Relaxed point defects in Bi4B6O15 (C2/c)

Each is one defect in a periodic cell, named by the atoms that it adds and removes. Nearby atoms may have rearranged, and its site needn't be the most stable one. Unless it was free, the lattice is the bulk crystal's, which may come from another functional.

One O vacancy (B36Bi24O89, charge +1, atomic moments summing to 0.7 μB), loosely relaxed in r2SCAN:
149
Lattice="5.914 -6.7972 -0.0227 5.914 6.7972 -0.0227 -2.6625 0 19.2489" pbc="T T T"
O 4.316 -2.709 0.519
B 3.868 -1.334 0.504
O 10.265 -0.447 0.487
B 9.778 0.919 0.475
O 4.325 1.823 0.526
B 3.853 3.197 0.512
O 8.302 -3.487 0.902
O 2.377 -1.23 0.927
O 8.285 0.987 0.911
O 4.747 -4.99 1.19
O 4.766 -0.453 1.2
O 4.757 4.074 1.216
B 4.52 -3.62 1.643
Bi 7.255 -1.254 1.659
B 4.539 0.938 1.671
B 4.536 5.467 1.664
Bi 1.37 0.739 1.755
Bi 7.207 3.168 1.796
O 5.776 -3.099 2.343
O 5.76 1.445 2.388
O 5.751 5.937 2.394
O 3.446 -3.563 2.634
O 9.318 -1.264 2.581
O 3.442 0.964 2.637
B 6.425 -3.627 3.443
B 6.208 1.043 3.745
O 6.193 -4.915 3.802
O 6.341 -0.373 3.779
Bi 9.556 0.901 3.807
Bi 3.732 3.167 3.803
O 6.249 4.127 3.826
B 6.188 5.563 3.761
Bi 3.806 -1.421 3.864
O 7.442 -2.865 3.987
O 1.555 -0.54 4.017
O 7.455 1.783 4
O 5.248 1.595 4.789
O 5.248 6.143 4.789
O 3.055 -2.864 5.593
O 8.941 -0.541 5.563
O 3.041 1.783 5.58
Bi 6.692 -1.421 5.709
O 4.302 -4.916 5.778
O 4.154 -0.373 5.801
Bi 0.941 0.9 5.765
B 4.289 1.043 5.833
Bi 6.763 3.166 5.772
O 4.248 4.126 5.753
B 4.308 5.562 5.817
B 4.072 -3.627 6.135
O 7.052 -3.563 6.944
O 7.055 0.961 6.94
O 1.179 -1.264 6.996
O 4.722 -3.099 7.234
O 4.738 1.444 7.189
O 4.746 5.936 7.184
Bi 9.129 0.74 7.825
Bi 3.291 3.168 7.781
B 5.978 -3.62 7.935
Bi 3.244 -1.256 7.921
B 5.958 0.938 7.907
B 5.962 5.466 7.914
O 5.751 -4.99 8.387
O 5.731 -0.453 8.377
O 5.74 4.073 8.362
O 8.12 -1.23 8.65
O 2.195 -3.487 8.675
O 2.212 0.987 8.666
O 6.182 -2.709 9.058
B 6.629 -1.334 9.074
O 0.232 -0.447 9.09
B 0.719 0.919 9.103
O 6.173 1.822 9.051
B 6.644 3.197 9.065
B 2.491 -3.202 10.139
B 8.404 -0.939 10.144
O 8.889 0.433 10.142
B 2.509 1.333 10.142
O 2.993 2.7 10.135
O 2.97 -1.821 10.169
O 6.939 -1.028 10.533
O 6.933 3.506 10.535
O 1.042 1.241 10.551
O 3.394 -4.079 10.827
O 3.409 0.45 10.828
O 3.395 4.978 10.832
B 3.178 -0.925 11.321
B 9.09 1.342 11.287
B 3.173 3.592 11.295
Bi 5.852 -3.138 11.424
Bi 5.854 1.416 11.425
Bi -0.061 -0.869 11.457
O 4.402 -5.939 12.021
O 4.397 -1.417 12.026
O 4.393 3.116 12.021
O 7.982 1.294 12.241
O 2.059 3.546 12.244
O 2.067 -0.961 12.27
B 4.844 -5.551 13.38
O 4.948 -4.123 13.442
B 4.844 -1.021 13.38
Bi 8.241 -0.906 13.431
O 4.946 0.408 13.439
B 4.84 3.511 13.377
O 4.943 4.941 13.439
Bi 2.329 -3.171 13.45
Bi 2.335 1.355 13.454
O 6.12 -1.741 13.606
O 0.204 0.525 13.63
O 6.117 2.795 13.601
O 3.917 -6.119 14.413
O 3.918 -1.588 14.413
O 3.917 2.946 14.412
O 1.715 -1.74 15.217
O 7.63 0.526 15.194
O 1.717 2.795 15.222
B 2.991 -5.551 15.445
O 2.888 -4.122 15.382
Bi 5.506 -3.171 15.381
B 2.99 -1.021 15.445
Bi -0.407 -0.907 15.401
O 2.89 0.408 15.386
Bi 5.501 1.355 15.377
B 2.994 3.511 15.448
O 2.893 4.941 15.386
O 5.767 -0.961 16.555
O -0.148 1.294 16.584
O 5.775 3.545 16.581
O 3.432 -5.939 16.805
O 3.437 -1.417 16.8
O 3.441 3.116 16.804
Bi 1.98 -3.139 17.399
Bi 7.895 -0.868 17.367
Bi 1.979 1.416 17.4
B 4.656 -0.925 17.505
B -1.256 1.341 17.538
B 4.661 3.592 17.53
O 4.44 -4.079 17.998
O 4.425 0.45 17.998
O 4.439 4.978 17.993
O 0.896 -1.028 18.294
O 6.793 1.24 18.275
O 0.902 3.506 18.29
B 5.344 -3.202 18.687
O 4.864 -1.821 18.657
B -0.57 -0.939 18.682
O -1.055 0.433 18.684
B 5.326 1.333 18.684
O 4.841 2.7 18.691

One Bi vacancy (B36Bi23O90, charge -3), loosely relaxed in r2SCAN:
149
Lattice="5.914 -6.7972 -0.0227 5.914 6.7972 -0.0227 -2.6625 0 19.2489" pbc="T T T"
O 4.342 -2.69 0.487
B 3.814 -1.329 0.48
O 10.187 -0.428 0.488
B 9.719 0.952 0.487
O 4.283 1.83 0.521
B 3.798 3.205 0.512
O 8.257 -3.491 0.869
O 2.365 -1.263 0.862
O 8.257 1.049 0.871
O 4.699 -4.966 1.194
O 4.699 -0.441 1.175
O 4.691 4.091 1.172
B 4.51 -3.573 1.665
B 10.352 -1.35 1.65
B 4.493 0.931 1.671
Bi 7.165 -1.408 1.819
Bi 7.207 3.097 1.896
Bi 1.22 0.815 2.004
O 5.715 -3.095 2.396
O 5.722 1.388 2.365
O 5.628 5.935 2.401
O 3.405 -3.489 2.611
O 9.242 -1.297 2.585
O 3.411 0.974 2.657
O 1.558 -0.617 3.749
B 6.224 1.014 3.718
O 6.13 -5 3.768
B 6.129 -3.59 3.769
Bi 3.65 -1.311 3.812
O 6.343 -0.418 3.776
O 6.269 4.096 3.824
B 6.17 5.533 3.753
Bi 9.83 0.873 3.865
O 7.476 1.76 3.868
Bi 3.629 3.072 3.925
O 7.423 -2.879 4
O 5.228 -2.989 4.804
O 5.311 1.553 4.777
O 5.271 6.082 4.786
O 3.046 -2.681 5.61
O 9.007 -0.581 5.625
O 3.141 1.779 5.687
Bi 6.864 3.187 5.747
O 3.999 -4.879 5.798
B 4.294 -3.485 5.843
Bi 6.841 -1.398 5.759
O 4.27 -0.399 5.769
B 4.381 1.033 5.847
O 4.318 4.089 5.788
B 4.398 5.524 5.836
O 7.1 -3.392 6.996
O 1.164 -1.44 6.968
O 7.173 0.957 6.985
O 4.747 -3.101 7.195
O 4.868 1.399 7.193
O 4.788 5.891 7.207
Bi 3.222 -1.334 7.673
Bi 9.311 0.827 7.699
Bi 3.262 3.034 7.663
B 5.988 -3.572 7.897
B 6.056 0.91 7.919
B 6.004 5.421 7.893
O 5.799 -4.952 8.366
O 5.802 -0.453 8.398
O 5.752 4.069 8.463
O 2.22 -3.504 8.707
O 8.132 -1.257 8.719
O 2.247 1.041 8.691
O 0.309 -0.427 9.046
B 0.776 0.951 9.028
O 6.138 -2.688 9.103
B 6.676 -1.333 9.094
O 6.222 1.81 9.09
B 6.679 3.196 9.091
B 2.544 -3.18 10.134
B 8.446 -0.921 10.137
B 2.528 1.356 10.148
O 3.002 -1.81 10.158
O 8.923 0.445 10.162
O 2.984 2.721 10.181
O 6.956 -1.015 10.593
O 1.047 1.238 10.561
O 6.98 3.503 10.585
O 3.453 -4.065 10.836
O 3.432 0.466 10.843
O 3.429 4.998 10.877
B 3.215 -5.456 11.305
B 3.198 -0.925 11.293
Bi -0.02 -0.85 11.349
B 3.198 3.601 11.311
Bi 5.872 -3.13 11.362
Bi 5.893 1.403 11.374
O 4.438 -5.94 12.03
O 4.415 -1.416 12.027
O 4.422 3.11 12.032
O 2.074 -0.949 12.247
O 8.015 1.328 12.244
O 2.085 3.579 12.279
B 4.857 -5.552 13.393
Bi 2.332 -3.188 13.422
B 4.85 -1.021 13.386
Bi 8.247 -0.933 13.405
Bi 2.334 1.35 13.434
B 4.859 3.512 13.383
O 4.955 4.941 13.442
O 4.933 -4.122 13.462
O 4.942 0.408 13.451
O 6.122 -1.728 13.639
O 6.13 2.8 13.638
O 0.218 0.546 13.671
O 3.912 -6.131 14.408
O 3.909 -1.589 14.407
O 3.915 2.942 14.41
O 1.703 -1.733 15.194
O 7.612 0.536 15.161
O 1.7 2.802 15.186
B 2.97 -5.556 15.427
O 2.88 -4.126 15.36
Bi 5.494 -3.184 15.388
B 2.974 -1.017 15.432
Bi -0.418 -0.917 15.402
O 2.875 0.411 15.372
Bi 5.497 1.347 15.386
B 2.974 3.512 15.433
O 2.877 4.941 15.367
O 5.753 -0.94 16.558
O -0.173 1.321 16.577
O 5.743 3.578 16.552
O 3.403 -5.944 16.787
O 3.417 -1.41 16.786
O 3.404 3.121 16.789
Bi 1.951 -3.115 17.427
Bi 7.871 -0.845 17.428
Bi 1.931 1.413 17.449
B 4.627 -5.463 17.523
B 4.636 -0.92 17.513
B 4.627 3.609 17.513
O 4.391 -4.068 17.971
O 4.4 0.467 17.977
O 4.398 5.002 17.955
O 0.881 -1.013 18.239
O 6.782 1.259 18.244
O 0.861 3.495 18.257
O 4.836 -1.814 18.639
O 4.826 2.725 18.647
B 5.292 -3.188 18.674
B -0.62 -0.909 18.692
O -1.084 0.449 18.666
B 5.294 1.363 18.673

One Bi vacancy (B36Bi23O90, charge -2, atomic moments summing to 0.9 μB), loosely relaxed in r2SCAN:
149
Lattice="5.914 -6.7972 -0.0227 5.914 6.7972 -0.0227 -2.6625 0 19.2489" pbc="T T T"
O 4.341 -2.689 0.493
B 3.815 -1.328 0.482
O 10.2 -0.421 0.49
B 9.725 0.956 0.487
O 4.283 1.832 0.538
B 3.801 3.207 0.523
O 8.252 -3.487 0.887
O 2.363 -1.259 0.876
O 8.258 1.045 0.88
O 4.7 -4.962 1.211
O 4.703 -0.443 1.182
O 4.694 4.093 1.187
B 10.357 -1.342 1.646
B 4.513 -3.564 1.666
B 4.498 0.929 1.676
Bi 7.18 -1.409 1.792
Bi 7.214 3.094 1.879
Bi 1.224 0.818 1.991
O 5.718 -3.08 2.402
O 5.731 1.374 2.375
O 5.627 5.942 2.413
O 3.405 -3.475 2.616
O 9.238 -1.275 2.574
O 3.41 0.967 2.663
B 6.232 1.02 3.731
O 6.128 -4.996 3.759
B 6.134 -3.586 3.771
Bi 3.64 -1.316 3.813
O 1.555 -0.613 3.766
O 6.355 -0.42 3.795
Bi 9.832 0.894 3.847
O 6.274 4.102 3.84
B 6.166 5.538 3.766
O 7.481 1.762 3.877
Bi 3.617 3.063 3.932
O 7.424 -2.881 4.02
O 5.228 -2.976 4.806
O 5.31 1.557 4.78
O 5.261 6.088 4.793
O 3.041 -2.682 5.597
O 8.994 -0.609 5.623
Bi 6.847 -1.385 5.745
O 3.138 1.769 5.684
O 3.991 -4.881 5.796
B 4.284 -3.484 5.841
O 4.285 -0.407 5.762
B 4.379 1.028 5.845
Bi 6.875 3.194 5.753
O 4.338 4.077 5.791
B 4.394 5.514 5.835
O 7.094 -3.345 6.981
O 1.157 -1.449 6.964
O 7.156 0.888 6.971
O 4.737 -3.093 7.191
O 4.858 1.386 7.197
O 4.777 5.892 7.208
Bi 3.206 -1.332 7.698
Bi 9.302 0.816 7.705
Bi 3.296 3.033 7.676
B 5.972 -3.557 7.894
B 6.043 0.888 7.925
B 5.997 5.419 7.893
O 5.822 -4.957 8.307
O 5.782 -0.468 8.409
O 5.737 4.059 8.453
O 2.218 -3.497 8.686
O 8.127 -1.265 8.709
O 2.259 1.031 8.673
O 0.309 -0.43 9.034
B 0.784 0.947 9.011
O 6.137 -2.702 9.099
B 6.669 -1.344 9.099
O 6.241 1.796 9.072
B 6.677 3.189 9.08
B 2.539 -3.185 10.125
O 3 -1.811 10.148
B 8.443 -0.929 10.132
O 8.925 0.438 10.15
B 2.528 1.352 10.139
O 2.997 2.716 10.167
O 1.042 1.25 10.529
O 6.957 -1.024 10.586
O 6.977 3.498 10.564
O 3.446 -4.07 10.821
O 3.421 0.465 10.842
O 3.427 4.993 10.869
B 3.209 -5.456 11.296
B 3.19 -0.925 11.291
B 3.199 3.597 11.305
Bi 5.869 -3.129 11.388
Bi -0.028 -0.841 11.364
Bi 5.89 1.404 11.388
O 4.432 -5.936 12.024
O 4.407 -1.416 12.026
O 4.422 3.109 12.029
O 2.064 -0.959 12.24
O 8.007 1.321 12.231
O 2.082 3.563 12.268
B 4.853 -5.548 13.388
Bi 2.337 -3.181 13.433
B 4.848 -1.017 13.383
Bi 8.246 -0.926 13.409
O 4.947 0.411 13.444
Bi 2.334 1.353 13.442
B 4.858 3.514 13.38
O 4.958 4.943 13.435
O 4.932 -4.119 13.458
O 6.123 -1.726 13.63
O 6.132 2.803 13.632
O 0.217 0.551 13.661
O 3.911 -6.127 14.406
O 3.911 -1.582 14.41
O 3.917 2.946 14.411
O 1.706 -1.728 15.202
O 7.614 0.538 15.166
O 1.701 2.808 15.19
B 2.974 -5.552 15.429
O 2.878 -4.122 15.366
Bi 5.492 -3.181 15.38
B 2.978 -1.011 15.439
Bi -0.416 -0.91 15.392
O 2.876 0.417 15.383
Bi 5.499 1.35 15.376
B 2.977 3.517 15.436
O 2.881 4.946 15.37
O 5.76 -0.949 16.571
O -0.167 1.316 16.585
O 5.745 3.573 16.558
O 3.408 -5.941 16.79
O 3.422 -1.407 16.794
O 3.405 3.124 16.793
Bi 1.952 -3.115 17.415
Bi 7.881 -0.843 17.417
Bi 1.933 1.414 17.441
B 4.631 -5.461 17.528
B 4.64 -0.916 17.517
B 4.629 3.611 17.517
O 4.395 -4.067 17.98
O 4.406 0.47 17.982
O 4.4 5.004 17.962
O 0.878 -1.012 18.252
O 6.785 1.269 18.255
O 0.859 3.498 18.277
B 5.295 -3.192 18.683
O 4.833 -1.812 18.656
B -0.618 -0.909 18.698
O -1.087 0.45 18.676
B 5.299 1.365 18.677
O 4.824 2.727 18.656

One interstitial O atom (B36Bi24O91, charge -1, atomic moments summing to 0.9 μB), relaxed in r2SCAN:
151
Lattice="5.914 -6.7972 -0.0227 5.914 6.7972 -0.0227 -2.6625 0 19.2489" pbc="T T T"
B 3.859 -1.419 0.426
O 4.346 -2.791 0.497
O 10.213 -0.54 0.524
B 9.758 0.853 0.486
O 8.291 -3.347 0.556
O 4.186 1.758 0.589
O 2.407 -1.277 0.88
O 8.264 0.98 0.876
O 4.867 -0.54 1.01
O 4.756 -5.071 1.223
B 3.564 2.938 1.19
O 4.606 3.959 1.448
Bi 7.153 -1.421 1.576
B 4.601 0.767 1.597
B 4.533 -3.669 1.664
B 10.356 -1.401 1.721
Bi 7.192 3.07 1.796
Bi 1.264 0.782 1.861
O 5.776 1.317 2.33
O 5.756 -3.146 2.408
O 2.847 2.41 2.409
O 5.667 5.893 2.465
O 3.409 -3.638 2.604
O 9.195 -1.242 2.616
O 3.553 0.518 2.589
B 6.163 0.962 3.73
O 6.231 -4.964 3.833
B 6.175 -3.531 3.784
O 6.229 -0.465 3.804
Bi 9.569 0.866 3.83
B 6.2 5.537 3.803
Bi 3.651 -1.451 3.87
O 6.415 4.125 3.867
O 1.539 -0.483 3.991
O 7.445 1.677 3.971
O 7.42 -2.817 4.134
Bi 3.684 3.493 4.062
O 5.241 1.579 4.749
O 5.21 -2.98 4.813
O 5.278 6.077 4.857
O 8.984 -0.64 5.602
O 3.053 1.802 5.6
O 3.031 -2.822 5.666
O 4.149 -0.385 5.745
O 4.204 -4.968 5.807
Bi 6.819 -1.367 5.762
Bi 0.948 0.95 5.793
B 4.307 1.046 5.789
Bi 6.814 3.142 5.807
B 4.306 -3.541 5.869
B 4.393 5.578 5.977
O 4.425 4.154 6.093
O 7.106 -3.548 6.978
O 1.196 -1.276 7.023
O 7.12 0.982 6.977
O 4.765 -3.133 7.214
O 4.781 1.425 7.156
O 4.827 6.112 7.262
Bi 3.304 -1.39 7.806
Bi 9.226 0.946 7.847
B 5.997 -3.585 7.937
B 5.987 0.948 7.908
Bi 3.328 3.13 7.872
B 0.097 -1.276 7.996
O 5.777 -4.963 8.423
O 5.762 -0.426 8.392
O 5.751 4.145 8.449
O 2.207 -3.489 8.679
O 8.139 -1.219 8.656
O 2.232 1.047 8.705
O 6.182 -2.677 9.066
B 6.664 -1.311 9.078
O 0.316 -0.409 9.144
B 0.768 0.962 9.138
O 6.149 1.866 9.05
B 6.646 3.229 9.092
B 2.522 -3.181 10.144
O 2.997 -1.81 10.147
B 8.433 -0.913 10.118
O 8.912 0.461 10.135
B 2.529 1.357 10.173
O 3 2.726 10.191
O 6.97 -0.998 10.541
O 1.067 1.278 10.599
O 6.975 3.513 10.555
O 3.434 -4.064 10.814
O 3.435 0.468 10.833
O 3.427 5.01 10.824
B 3.202 -5.441 11.301
B 3.198 -0.913 11.294
B 3.199 3.635 11.317
Bi 5.877 1.435 11.441
Bi 5.883 -3.101 11.454
Bi -0.039 -0.855 11.469
O 4.416 -5.937 12.009
O 4.416 -1.394 12.001
O 4.422 3.154 12.015
O 2.088 -0.951 12.246
O 8.007 1.324 12.229
O 2.096 3.615 12.274
B 4.858 -5.538 13.366
O 4.965 -4.117 13.419
Bi 2.357 -3.158 13.43
B 4.85 -1.001 13.361
Bi 8.25 -0.89 13.406
O 4.959 0.431 13.425
Bi 2.337 1.372 13.44
B 4.863 3.539 13.371
O 4.946 4.967 13.441
O 6.128 -1.717 13.568
O 0.218 0.532 13.616
O 6.14 2.823 13.57
O 3.929 -6.106 14.394
O 3.904 -1.551 14.369
O 3.933 2.974 14.393
O 7.626 0.543 15.135
O 1.701 -1.717 15.156
O 1.726 2.804 15.164
B 2.983 -5.552 15.421
O 2.874 -4.119 15.356
Bi 5.53 -3.164 15.405
B 2.965 -0.978 15.392
Bi -0.403 -0.891 15.41
O 2.863 0.446 15.35
Bi 5.512 1.359 15.374
B 3.001 3.526 15.415
O 2.867 4.953 15.369
O 5.726 -0.85 16.419
O -0.162 1.276 16.518
O 5.778 3.576 16.567
O 3.407 -1.364 16.736
O 3.416 -5.96 16.77
O 3.448 3.137 16.775
Bi 2.013 -3.128 17.355
Bi 7.838 -0.933 17.362
B 4.628 -0.835 17.403
Bi 1.887 1.587 17.434
B 4.632 -5.456 17.463
B 4.665 3.618 17.513
O 0.794 3.625 17.681
O 4.424 -4.037 17.837
O 4.423 0.532 17.907
O 4.403 4.997 17.978
O 0.875 -1.092 18.236
O 6.812 1.202 18.282
B 5.44 -3.106 18.404
O 4.891 -1.732 18.492
B -0.585 -0.925 18.676
O -1.042 0.463 18.656
B 5.338 1.348 18.654
O 4.869 2.727 18.672

One interstitial B atom (B37Bi24O90, charge +3), loosely relaxed in r2SCAN:
151
Lattice="5.914 -6.7972 -0.0227 5.914 6.7972 -0.0227 -2.6625 0 19.2489" pbc="T T T"
B 9.734 0.896 0.449
B 3.9 -1.366 0.511
O 10.325 -0.426 0.488
O 4.334 1.844 0.526
B 3.942 3.259 0.494
O 4.528 -2.658 0.597
O 8.381 -3.444 0.925
O 2.432 -1.35 0.909
O 8.286 0.97 0.906
O 4.717 -4.985 1.15
O 4.859 4.119 1.217
O 4.728 -0.396 1.264
B 4.848 0.961 1.437
Bi 1.094 1.185 1.404
B 4.6 -3.619 1.685
Bi 7.313 3.287 1.702
B 4.642 5.54 1.664
Bi 7.293 -1.454 1.779
O 5.917 -3.379 2.414
O 5.687 1.483 2.405
O 5.848 6.095 2.409
O 3.487 -3.537 2.618
O 9.412 -1.252 2.588
O 2.843 1.265 2.921
Bi 3.806 3.359 3.702
B 6.39 -3.578 3.822
O 6.305 -0.392 3.796
Bi 9.505 0.886 3.84
B 6.166 1.034 3.762
O 6.451 4.284 3.812
B 6.271 5.713 3.783
Bi 3.755 -1.493 3.858
O 7.574 -2.743 3.955
O 7.428 1.758 4.007
O 6.671 -5.008 4.078
B 2.098 1.026 4.089
O 1.66 -0.404 4.194
O 5.352 -3.017 4.763
O 5.197 1.592 4.759
O 5.276 6.179 4.804
O 2.87 1.434 5.324
O 3.097 -2.876 5.492
O 8.948 -0.525 5.52
O 4.358 -0.488 5.744
B 4.26 0.946 5.729
Bi 6.82 3.237 5.731
O 4.313 -4.971 5.795
B 4.371 -3.536 5.83
Bi 6.822 -1.299 5.772
O 4.245 4.134 5.754
B 4.311 5.566 5.822
Bi 0.549 0.916 6.289
O 6.965 0.952 6.939
O 7.095 -3.601 7.022
O 1.155 -1.328 7.048
O 4.574 1.405 7.113
O 4.764 -3.09 7.171
O 4.744 5.996 7.179
Bi 3.313 -1.344 7.87
B 5.833 0.941 7.878
Bi 9.025 0.908 7.9
Bi 3.306 3.194 7.924
B 5.955 -3.561 7.951
B 5.934 5.441 7.959
O 5.698 -4.972 8.432
O 5.637 -0.443 8.381
O 5.676 4.082 8.406
O 8.048 -1.194 8.636
O 2.148 -3.578 8.661
O 2.151 0.993 8.693
O 6.024 1.831 9.013
O 6.115 -2.676 9.073
B 6.564 -1.304 9.087
O 0.184 -0.439 9.114
B 6.576 3.167 9.073
B 0.685 0.916 9.178
B 2.455 -3.229 10.133
O 2.939 -1.848 10.125
B 8.349 -0.928 10.133
O 8.842 0.447 10.141
B 2.472 1.311 10.154
O 2.951 2.69 10.153
O 6.891 -0.998 10.533
O 6.907 3.47 10.519
O 1.007 1.235 10.595
O 3.367 -4.084 10.836
O 3.374 0.432 10.828
O 3.341 4.978 10.81
B 3.146 -0.953 11.294
B 9.062 1.34 11.304
B 3.142 3.601 11.309
Bi 5.817 -3.147 11.448
Bi 5.822 1.391 11.443
Bi -0.097 -0.895 11.472
O 4.37 -5.957 12.023
O 4.365 -1.435 12.009
O 4.374 3.128 12.007
O 2.038 -1.003 12.246
O 7.956 1.29 12.256
O 2.041 3.546 12.263
B 4.832 -5.568 13.376
O 4.942 -4.138 13.435
Bi 2.311 -3.194 13.445
B 4.817 -1.027 13.36
Bi 8.233 -0.905 13.428
O 4.914 0.401 13.42
Bi 2.32 1.342 13.421
B 4.82 3.501 13.369
O 4.917 4.931 13.443
O 6.099 -1.743 13.584
O 0.191 0.501 13.611
O 6.099 2.782 13.582
O 3.913 -6.128 14.419
O 3.9 -1.593 14.4
O 3.9 2.932 14.394
O 1.708 -1.768 15.238
O 7.638 0.522 15.234
O 1.72 2.767 15.249
Bi 5.492 -3.161 15.344
O 2.905 -4.123 15.389
B 2.983 -1.046 15.441
Bi -0.415 -0.921 15.383
O 2.868 0.388 15.376
Bi 5.505 1.353 15.363
B 2.999 3.503 15.433
O 2.879 4.928 15.376
B 3.006 -5.551 15.459
O -0.142 1.31 16.539
O 5.759 -0.962 16.552
O 5.797 3.512 16.562
O 3.459 -5.929 16.821
O 3.445 -1.438 16.792
O 3.468 3.103 16.784
Bi 7.878 -0.865 17.329
Bi 2.006 1.412 17.269
Bi 1.997 -3.137 17.373
B 4.653 -0.932 17.512
B -1.209 1.323 17.51
B 4.683 3.577 17.508
O 4.398 0.443 17.992
O 4.479 4.955 17.972
O 4.498 -4.127 18.091
O 0.959 -1.082 18.307
O 6.769 1.198 18.258
O 0.95 3.555 18.306
O -0.965 0.384 18.647
B 5.403 -3.166 18.675
O 4.878 -1.821 18.666
B -0.516 -1.01 18.692
B 5.31 1.303 18.682
O 4.857 2.691 18.685

One interstitial Bi atom (B36Bi25O90, charge +3), loosely relaxed in r2SCAN:
151
Lattice="5.914 -6.7972 -0.0227 5.914 6.7972 -0.0227 -2.6625 0 19.2489" pbc="T T T"
B 3.837 -1.397 0.549
O 4.366 1.788 0.539
O 4.233 -2.827 0.638
O 10.145 -0.527 0.604
B 9.498 0.748 0.647
B 3.902 3.155 0.555
O 8.306 -3.517 0.796
O 2.361 -1.217 0.906
O 8.066 0.878 0.861
O 4.743 -0.522 1.226
O 4.712 4.003 1.377
O 4.367 -5.111 1.534
B 4.536 0.878 1.68
B 4.456 5.408 1.783
B 4.295 -3.603 1.903
Bi 7.172 -1.481 1.907
Bi 7.036 3.13 1.904
Bi 1.392 0.649 2.134
O 5.731 1.356 2.437
O 5.63 -3.266 2.453
O 5.674 5.878 2.48
O 9.256 -1.312 2.705
O 3.445 0.933 2.677
O 3.232 -3.436 2.806
B 6.166 -3.589 3.806
B 6.167 0.976 3.807
B 6.126 5.483 3.825
O 6.339 -5.012 3.912
O 7.415 -2.829 3.934
Bi 3.713 -1.419 3.943
O 6.296 -0.455 3.856
Bi 9.532 0.819 3.943
Bi 3.644 3.125 3.92
O 6.225 4.055 3.876
O 1.535 -0.61 3.965
O 7.428 1.703 4.024
O 5.252 -3.012 4.837
O 5.236 1.539 4.829
O 5.26 6.067 4.864
O 3.044 -2.836 5.646
O 8.949 -0.587 5.623
O 3.028 1.653 5.62
Bi 6.808 -1.369 5.836
Bi 6.826 3.125 5.826
O 4.223 4.077 5.826
O 4.247 -4.98 5.853
B 4.319 -3.549 5.891
O 4.291 -0.454 5.859
B 4.322 0.98 5.877
B 4.322 5.506 5.889
Bi 0.893 0.95 5.951
O 7.092 -3.615 6.952
O 1.175 -1.32 6.994
O 7.086 0.929 6.955
O 4.77 -3.119 7.22
O 4.76 1.421 7.216
O 4.75 5.92 7.231
Bi 3.296 -1.407 7.83
Bi 9.207 0.846 7.827
Bi 3.322 3.138 7.844
B 5.98 -3.618 7.921
B 5.975 0.913 7.921
B 5.98 5.44 7.926
O 5.745 -5.002 8.393
O 5.749 -0.466 8.396
O 5.749 4.06 8.4
O 2.214 -3.52 8.672
O 8.126 -1.241 8.653
O 2.206 1.019 8.676
O 6.206 -2.719 9.049
B 6.661 -1.34 9.07
O 0.27 -0.45 9.087
B 0.742 0.922 9.107
O 6.191 1.812 9.055
B 6.661 3.185 9.077
B 2.515 -3.198 10.124
O 2.993 -1.831 10.149
B 8.426 -0.94 10.119
O 8.874 0.44 10.144
B 2.511 1.335 10.135
O 2.98 2.707 10.157
O 6.957 -1.04 10.545
O 6.965 3.503 10.541
O 1.043 1.239 10.567
O 3.421 -4.076 10.829
O 3.424 0.459 10.815
O 3.426 4.986 10.821
Bi 5.882 -3.13 11.34
B 3.193 -0.926 11.285
B 9.1 1.333 11.269
Bi 5.826 1.369 11.337
B 3.2 3.606 11.289
Bi -0.029 -0.88 11.385
O 4.386 -5.972 12.005
O 4.426 -1.408 11.981
O 4.416 3.095 11.996
O 2.081 -0.963 12.239
O 7.982 1.336 12.24
O 2.089 3.592 12.258
Bi 2.369 -3.252 13.248
B 4.838 -5.522 13.323
B 4.859 -0.995 13.322
B 4.852 3.536 13.335
O 4.893 -4.094 13.351
Bi 8.259 -0.923 13.352
O 4.975 0.433 13.378
Bi 2.336 1.395 13.379
O 4.869 4.972 13.352
O 6.138 -1.709 13.578
O 0.2 0.571 13.602
O 6.146 2.875 13.606
O 3.91 -6.056 14.402
O 3.919 -1.541 14.351
O 3.933 2.971 14.381
Bi 5.538 -3.127 15.25
O 1.736 2.817 15.176
O 2.797 -4.062 15.296
O 1.721 -1.598 15.257
Bi -0.492 -0.835 15.275
O 2.989 0.494 15.328
O 7.668 0.532 15.275
Bi 5.537 1.388 15.288
B 2.975 -5.483 15.423
B 3.075 -0.925 15.374
B 3.001 3.525 15.394
O 2.876 4.961 15.355
O 0.048 1.156 16.438
O 5.845 -1.031 16.51
O 5.711 3.585 16.504
O 3.507 -1.341 16.728
O 3.537 -5.786 16.803
O 3.432 3.158 16.777
Bi 1.825 -2.81 17.03
Bi 7.905 -0.963 17.3
B -0.985 1.319 17.362
Bi 2.134 1.392 17.355
B 4.733 -0.924 17.461
B 4.639 3.627 17.524
O 4.817 -4.003 17.726
O 4.514 0.502 17.832
O 4.438 5.016 17.984
O 0.921 -1.085 18.312
O 1.103 3.634 18.338
O 6.861 1.226 18.427
B 5.555 -3.076 18.612
O 4.914 -1.787 18.612
O -0.95 0.509 18.596
B -0.568 -0.912 18.695
B 5.249 1.36 18.689
O 4.833 2.719 18.657
Bi 3.037 -4.661 19.004
